Relaxed structures from a DFT study of CH3NC(CH3)NCH2 adsorbed on Co/Si-terminated CoSi(100)

They can include metastable forms and reference structures, such as a clean host or a free molecule. Learned potentials proposed many of the starting structures, and made any amorphous part.

A slab (C4Co48H8N2Si48), relaxed in rev-vdW-DF2 with the first 48 atoms held:
110
Lattice="12.4992 0 0 -3.1248 9.3744 0 0 0 25" pbc="T T F"
Co 0 2.219 6
Co 6.25 2.219 6
Co 3.125 5.344 6
Co 9.374 5.344 6
Co 0 8.469 6
Co 6.25 8.469 6
Si 0.983 0 6.055
Si 7.232 0 6.055
Si 4.107 3.125 6.055
Si 10.357 3.125 6.055
Si 0.983 6.25 6.055
Si 7.232 6.25 6.055
Si 4.687 0.58 6.874
Si 10.937 0.58 6.874
Co 2.468 1.562 6.929
Co 8.718 1.562 6.929
Si 1.562 3.704 6.874
Si 7.812 3.704 6.874
Co -0.657 4.687 6.929
Co 5.593 4.687 6.929
Si -1.562 6.829 6.874
Si 4.687 6.829 6.874
Co 2.468 7.812 6.929
Co 8.718 7.812 6.929
Co 4.687 2.468 8.21
Co 10.937 2.468 8.21
Co 1.562 5.593 8.21
Co 7.812 5.593 8.21
Co -1.562 8.718 8.21
Co 4.687 8.718 8.21
Si 0.58 1.562 8.264
Si 6.829 1.562 8.264
Si 3.704 4.687 8.264
Si 9.954 4.687 8.264
Si 0.58 7.812 8.264
Si 6.829 7.812 8.264
Co 5.344 0 9.139
Co 11.594 0 9.139
Si 3.125 0.983 9.084
Si 9.374 0.983 9.084
Co 2.219 3.125 9.139
Co 8.469 3.125 9.139
Si 0 4.107 9.084
Si 6.25 4.107 9.084
Co -0.906 6.25 9.139
Co 5.344 6.25 9.139
Si 3.125 7.232 9.084
Si 9.374 7.232 9.084
Co 0.011 2.217 10.429
Co 6.26 2.215 10.423
Co 9.389 5.34 10.428
Co 3.142 5.355 10.427
Co 0.01 8.467 10.423
Co 6.27 8.461 10.418
Si 4.11 3.127 10.481
Si 10.358 3.123 10.497
Si 7.234 6.244 10.492
Si 0.99 6.255 10.501
Si -2.143 9.371 10.494
Si 4.11 9.366 10.473
Si 4.701 0.568 11.329
Si 10.941 0.563 11.305
Co 2.475 1.542 11.302
Co 8.731 1.527 11.299
Si 1.57 3.704 11.303
Si 7.817 3.686 11.305
Co -0.634 4.664 11.314
Co 5.612 4.668 11.312
Si -1.555 6.819 11.305
Si 4.716 6.799 11.327
Co 2.474 7.811 11.339
Co 8.735 7.779 11.316
Co 4.714 2.5 12.593
Co 10.976 2.48 12.615
Co 1.63 5.625 12.628
Co 7.86 5.6 12.607
Co -1.509 8.743 12.618
Co 4.722 8.71 12.561
Si 6.833 1.516 12.806
Si 3.746 4.683 12.843
Si 9.981 4.656 12.846
Si 0.613 7.798 12.834
Si 6.835 7.763 12.842
Si 0.602 1.546 12.851
Si 3.196 0.969 13.445
Co 8.45 3.043 13.406
Co 2.21 3.083 13.407
Co -0.911 6.199 13.411
Co 8.449 9.308 13.409
Si 9.45 0.914 13.459
Si 6.351 4.034 13.488
Si 0.101 4.075 13.47
Co 5.385 6.102 13.539
Si 3.219 7.202 13.532
Si 9.472 7.188 13.47
Co 2.201 9.307 13.556
N 3.531 7.189 15.292
C 4.729 6.343 15.426
N 2.577 9.277 15.463
H 4.915 1.83 15.685
H 4.487 5.38 15.901
H 5.534 6.854 15.978
C 3.251 8.28 16.032
C 5.315 1.027 16.314
H 6.177 1.432 16.871
H 4.535 0.737 17.041
C 3.724 8.336 17.456
H 4.514 9.094 17.579
H 4.123 7.364 17.766
H 2.899 8.612 18.128

A slab (C4Co48H8N2Si48), relaxed in rev-vdW-DF2 with the first 48 atoms held:
110
Lattice="12.4992 0 0 -3.1248 9.3744 0 0 0 25" pbc="T T F"
Co 0 2.219 6
Co 6.25 2.219 6
Co 3.125 5.344 6
Co 9.374 5.344 6
Co 0 8.469 6
Co 6.25 8.469 6
Si 0.983 0 6.055
Si 7.232 0 6.055
Si 4.107 3.125 6.055
Si 10.357 3.125 6.055
Si 0.983 6.25 6.055
Si 7.232 6.25 6.055
Si 4.687 0.58 6.874
Si 10.937 0.58 6.874
Co 2.468 1.562 6.929
Co 8.718 1.562 6.929
Si 1.562 3.704 6.874
Si 7.812 3.704 6.874
Co -0.657 4.687 6.929
Co 5.593 4.687 6.929
Si -1.562 6.829 6.874
Si 4.687 6.829 6.874
Co 2.468 7.812 6.929
Co 8.718 7.812 6.929
Co 4.687 2.468 8.21
Co 10.937 2.468 8.21
Co 1.562 5.593 8.21
Co 7.812 5.593 8.21
Co -1.562 8.718 8.21
Co 4.687 8.718 8.21
Si 0.58 1.562 8.264
Si 6.829 1.562 8.264
Si 3.704 4.687 8.264
Si 9.954 4.687 8.264
Si 0.58 7.812 8.264
Si 6.829 7.812 8.264
Co 5.344 0 9.139
Co 11.594 0 9.139
Si 3.125 0.983 9.084
Si 9.374 0.983 9.084
Co 2.219 3.125 9.139
Co 8.469 3.125 9.139
Si 0 4.107 9.084
Si 6.25 4.107 9.084
Co -0.906 6.25 9.139
Co 5.344 6.25 9.139
Si 3.125 7.232 9.084
Si 9.374 7.232 9.084
Co 0.01 2.215 10.419
Co 6.26 2.219 10.428
Co 3.133 5.34 10.424
Co 9.386 5.345 10.424
Co 0.015 8.467 10.426
Co 6.263 8.476 10.417
Si 7.235 0.006 10.5
Si 4.106 3.121 10.498
Si 10.354 3.112 10.49
Si 0.981 6.246 10.498
Si 7.238 6.256 10.486
Si -2.145 9.361 10.502
Si 4.698 0.57 11.305
Si 10.948 0.559 11.331
Co 2.481 1.523 11.315
Co 8.722 1.544 11.327
Si 1.569 3.685 11.3
Si 7.811 3.711 11.293
Co -0.641 4.646 11.303
Co 5.602 4.667 11.306
Si -1.556 6.811 11.306
Si 4.688 6.824 11.296
Co 2.49 7.786 11.31
Co 8.753 7.782 11.314
Co 4.736 2.488 12.617
Co 10.954 2.475 12.598
Co 1.615 5.599 12.611
Co 7.86 5.638 12.6
Co -1.501 8.704 12.624
Co 4.755 8.746 12.611
Si 0.581 1.508 12.822
Si 9.984 4.708 12.835
Si 6.855 7.807 12.758
Si 6.872 1.556 12.87
Si 3.737 4.663 12.86
Si 0.624 7.793 12.85
Co 2.205 3.051 13.398
Co 8.449 3.133 13.377
Co -0.867 6.18 13.382
Co 5.338 6.209 13.398
Co 2.227 9.322 13.408
Co 8.509 9.25 13.444
Si 3.224 0.93 13.466
Si 0.086 4.032 13.453
Si 6.347 4.098 13.46
Si 3.234 7.2 13.466
Si 9.432 1.013 13.619
Si 9.518 7.19 13.687
N 7.842 8.992 15.215
N 8.977 7.005 15.443
C 9.818 0.492 15.466
H 10.076 5.247 15.66
C 8.102 7.913 15.941
H 8.978 0.001 15.982
H 10.122 1.397 16.02
C 9.347 5.835 16.234
H 8.478 5.188 16.445
H 6.661 6.872 17.143
H 9.824 6.124 17.184
C 7.431 7.655 17.258
H 6.951 8.56 17.643
H 8.152 7.296 18.004

A slab (C4Co48H8N2Si48), relaxed in rev-vdW-DF2 with the first 48 atoms held:
110
Lattice="12.4992 0 0 -3.1248 9.3744 0 0 0 25" pbc="T T F"
Co 0 2.219 6
Co 6.25 2.219 6
Co 3.125 5.344 6
Co 9.374 5.344 6
Co 0 8.469 6
Co 6.25 8.469 6
Si 0.983 0 6.055
Si 7.232 0 6.055
Si 4.107 3.125 6.055
Si 10.357 3.125 6.055
Si 0.983 6.25 6.055
Si 7.232 6.25 6.055
Si 4.687 0.58 6.874
Si 10.937 0.58 6.874
Co 2.468 1.562 6.929
Co 8.718 1.562 6.929
Si 1.562 3.704 6.874
Si 7.812 3.704 6.874
Co -0.657 4.687 6.929
Co 5.593 4.687 6.929
Si -1.562 6.829 6.874
Si 4.687 6.829 6.874
Co 2.468 7.812 6.929
Co 8.718 7.812 6.929
Co 4.687 2.468 8.21
Co 10.937 2.468 8.21
Co 1.562 5.593 8.21
Co 7.812 5.593 8.21
Co -1.562 8.718 8.21
Co 4.687 8.718 8.21
Si 0.58 1.562 8.264
Si 6.829 1.562 8.264
Si 3.704 4.687 8.264
Si 9.954 4.687 8.264
Si 0.58 7.812 8.264
Si 6.829 7.812 8.264
Co 5.344 0 9.139
Co 11.594 0 9.139
Si 3.125 0.983 9.084
Si 9.374 0.983 9.084
Co 2.219 3.125 9.139
Co 8.469 3.125 9.139
Si 0 4.107 9.084
Si 6.25 4.107 9.084
Co -0.906 6.25 9.139
Co 5.344 6.25 9.139
Si 3.125 7.232 9.084
Si 9.374 7.232 9.084
Co 0.017 2.212 10.422
Co 6.267 2.228 10.425
Co 3.137 5.342 10.427
Co 9.392 5.334 10.42
Co 0.01 8.464 10.429
Co 6.262 8.477 10.42
Si 7.235 0.005 10.486
Si 4.112 3.129 10.496
Si 10.364 3.119 10.485
Si 0.983 6.247 10.498
Si 7.231 6.245 10.48
Si -2.141 9.37 10.496
Si 4.692 0.576 11.303
Si 10.951 0.561 11.301
Co 2.489 1.535 11.312
Co 8.725 1.563 11.341
Si 1.569 3.693 11.303
Si 7.844 3.691 11.312
Co -0.637 4.655 11.307
Co 5.599 4.685 11.342
Si -1.557 6.812 11.303
Si 4.688 6.827 11.304
Co 2.476 7.795 11.309
Co 8.728 7.776 11.306
Co 4.748 2.499 12.613
Co 10.991 2.473 12.597
Co 1.615 5.615 12.624
Co 7.833 5.593 12.579
Co -1.523 8.726 12.615
Co 4.72 8.729 12.596
Si 0.61 1.534 12.849
Si 6.863 1.54 12.828
Si 9.961 4.637 12.818
Si 3.736 4.679 12.841
Si 6.837 7.756 12.828
Si 0.602 7.789 12.854
Co 2.214 3.072 13.403
Co -0.929 6.178 13.407
Co 2.204 9.336 13.418
Co 8.46 9.294 13.401
Si 9.481 0.899 13.463
Si 3.221 0.954 13.47
Si 6.364 4.027 13.49
Si 0.095 4.06 13.468
Si 3.19 7.227 13.482
Si 9.454 7.156 13.46
Co 8.498 3.002 13.564
Co 5.264 6.222 13.572
N 6.237 4.243 15.254
C 5.309 5.372 15.401
N 8.368 3.396 15.454
H 10.363 2.806 15.701
H 4.337 5.054 15.804
C 7.319 3.991 16.017
H 5.738 6.189 16.008
C 9.492 3.038 16.323
H 9.26 2.146 16.933
H 9.767 3.864 16.998
C 7.299 4.401 17.462
H 7.997 5.233 17.647
H 6.292 4.722 17.75
H 7.604 3.566 18.108

A slab (C4Co48H8N2Si48), relaxed in rev-vdW-DF2 with the first 48 atoms held:
110
Lattice="12.4992 0 0 -3.1248 9.3744 0 0 0 25" pbc="T T F"
Co 0 2.219 6
Co 6.25 2.219 6
Co 3.125 5.344 6
Co 9.374 5.344 6
Co 0 8.469 6
Co 6.25 8.469 6
Si 0.983 0 6.055
Si 7.232 0 6.055
Si 4.107 3.125 6.055
Si 10.357 3.125 6.055
Si 0.983 6.25 6.055
Si 7.232 6.25 6.055
Si 4.687 0.58 6.874
Si 10.937 0.58 6.874
Co 2.468 1.562 6.929
Co 8.718 1.562 6.929
Si 1.562 3.704 6.874
Si 7.812 3.704 6.874
Co -0.657 4.687 6.929
Co 5.593 4.687 6.929
Si -1.562 6.829 6.874
Si 4.687 6.829 6.874
Co 2.468 7.812 6.929
Co 8.718 7.812 6.929
Co 4.687 2.468 8.21
Co 10.937 2.468 8.21
Co 1.562 5.593 8.21
Co 7.812 5.593 8.21
Co -1.562 8.718 8.21
Co 4.687 8.718 8.21
Si 0.58 1.562 8.264
Si 6.829 1.562 8.264
Si 3.704 4.687 8.264
Si 9.954 4.687 8.264
Si 0.58 7.812 8.264
Si 6.829 7.812 8.264
Co 5.344 0 9.139
Co 11.594 0 9.139
Si 3.125 0.983 9.084
Si 9.374 0.983 9.084
Co 2.219 3.125 9.139
Co 8.469 3.125 9.139
Si 0 4.107 9.084
Si 6.25 4.107 9.084
Co -0.906 6.25 9.139
Co 5.344 6.25 9.139
Si 3.125 7.232 9.084
Si 9.374 7.232 9.084
Co 0.011 2.214 10.424
Co 6.265 2.231 10.427
Co 3.138 5.346 10.419
Co 9.388 5.34 10.419
Co 0.008 8.466 10.427
Co 6.256 8.466 10.419
Si 4.115 3.131 10.49
Si 10.358 3.121 10.495
Si 7.227 6.235 10.502
Si 0.986 6.253 10.497
Si -2.145 9.37 10.496
Si 4.102 9.369 10.496
Si 4.689 0.58 11.291
Si 10.945 0.561 11.298
Co 2.48 1.541 11.304
Co 8.735 1.522 11.303
Si 1.562 3.697 11.297
Si 7.832 3.687 11.304
Co -0.639 4.658 11.308
Si -1.557 6.816 11.302
Si 4.685 6.833 11.306
Co 2.481 7.79 11.324
Co 8.726 7.771 11.314
Co 5.625 4.664 11.36
Co 4.734 2.493 12.599
Co 10.996 2.478 12.607
Co 1.626 5.619 12.605
Co 7.856 5.578 12.619
Co -1.52 8.733 12.613
Co 4.713 8.755 12.617
Si 3.721 4.675 12.748
Si 9.993 4.672 12.848
Si 0.615 7.8 12.828
Si 6.832 7.766 12.822
Si 0.615 1.538 12.856
Si 6.862 1.572 12.868
Co 8.524 3.047 13.379
Co 2.216 3.079 13.398
Co -0.901 6.198 13.403
Co 5.303 6.215 13.442
Co 8.461 9.302 13.396
Co 2.201 9.361 13.379
Si 9.477 0.914 13.454
Si 3.217 0.962 13.457
Si 0.112 4.08 13.47
Si 9.466 7.172 13.467
Si 6.402 4.016 13.624
Si 3.237 7.261 13.653
N 4.939 5.543 15.192
C 5.765 4.363 15.441
N 3.01 6.773 15.415
H 1.301 7.949 15.626
H 5.219 3.515 15.886
C 3.873 5.857 15.916
H 6.642 4.613 16.063
C 1.858 7.199 16.205
H 1.175 6.361 16.423
H 2.745 4.473 17.101
C 3.576 5.189 17.225
H 2.171 7.669 17.152
H 4.449 4.646 17.599
H 3.266 5.921 17.982

A slab (C4Co48H8N2Si48), relaxed in rev-vdW-DF2 with the first 48 atoms held:
110
Lattice="12.4992 0 0 -3.1248 9.3744 0 0 0 25" pbc="T T F"
Co 0 2.219 6
Co 6.25 2.219 6
Co 3.125 5.344 6
Co 9.374 5.344 6
Co 0 8.469 6
Co 6.25 8.469 6
Si 0.983 0 6.055
Si 7.232 0 6.055
Si 4.107 3.125 6.055
Si 10.357 3.125 6.055
Si 0.983 6.25 6.055
Si 7.232 6.25 6.055
Si 4.687 0.58 6.874
Si 10.937 0.58 6.874
Co 2.468 1.562 6.929
Co 8.718 1.562 6.929
Si 1.562 3.704 6.874
Si 7.812 3.704 6.874
Co -0.657 4.687 6.929
Co 5.593 4.687 6.929
Si -1.562 6.829 6.874
Si 4.687 6.829 6.874
Co 2.468 7.812 6.929
Co 8.718 7.812 6.929
Co 4.687 2.468 8.21
Co 10.937 2.468 8.21
Co 1.562 5.593 8.21
Co 7.812 5.593 8.21
Co -1.562 8.718 8.21
Co 4.687 8.718 8.21
Si 0.58 1.562 8.264
Si 6.829 1.562 8.264
Si 3.704 4.687 8.264
Si 9.954 4.687 8.264
Si 0.58 7.812 8.264
Si 6.829 7.812 8.264
Co 5.344 0 9.139
Co 11.594 0 9.139
Si 3.125 0.983 9.084
Si 9.374 0.983 9.084
Co 2.219 3.125 9.139
Co 8.469 3.125 9.139
Si 0 4.107 9.084
Si 6.25 4.107 9.084
Co -0.906 6.25 9.139
Co 5.344 6.25 9.139
Si 3.125 7.232 9.084
Si 9.374 7.232 9.084
Co 0.01 2.218 10.427
Co 6.256 2.207 10.428
Co 9.385 5.34 10.428
Co 3.139 5.356 10.434
Co 0.011 8.467 10.428
Co 6.267 8.466 10.418
Si 0.983 0 10.49
Si 7.235 0.004 10.482
Si 4.104 3.112 10.505
Si 10.356 3.127 10.492
Si 7.235 6.246 10.495
Si 0.986 6.26 10.498
Si 4.692 0.563 11.316
Si 10.941 0.571 11.303
Co 2.484 1.534 11.315
Co 8.735 1.535 11.309
Si 1.562 3.719 11.284
Si 7.814 3.688 11.302
Co 5.61 4.644 11.309
Co -0.642 4.672 11.307
Si -1.562 6.821 11.304
Si 4.72 6.819 11.281
Co 8.737 7.787 11.311
Co 2.473 7.824 11.357
Co 4.702 2.413 12.632
Co 10.971 2.497 12.611
Co 1.609 5.645 12.629
Co 7.851 5.603 12.612
Co -1.512 8.748 12.607
Co 4.743 8.736 12.585
Si 6.845 1.522 12.815
Si 0.599 1.566 12.803
Si 9.974 4.669 12.846
Si 0.583 7.811 12.816
Si 3.764 4.644 12.867
Si 6.872 7.804 12.859
Co 2.196 3.12 13.351
Co 8.443 3.06 13.411
Co -0.924 6.205 13.416
Co 5.363 6.193 13.377
Si 3.275 7.121 13.417
Co 8.47 9.333 13.406
Si 9.475 0.942 13.475
Si 6.326 4.044 13.471
Si 0.089 4.085 13.458
Si 9.466 7.206 13.475
Si 3.122 0.97 13.6
Co 2.246 9.255 13.621
N 5.066 0.13 15.427
N 2.877 0.747 15.444
H 0.884 1.385 15.456
C 2.864 8.481 15.451
H 3.904 8.751 15.66
H 2.541 7.512 15.864
C 3.925 0.254 16.101
C 1.647 1.05 16.17
H 1.26 0.156 16.685
H 1.804 1.855 16.907
C 0.733 9.247 17.548
H 0.009 8.429 17.692
H 1.717 8.923 17.902
H 3.52 0.719 18.164
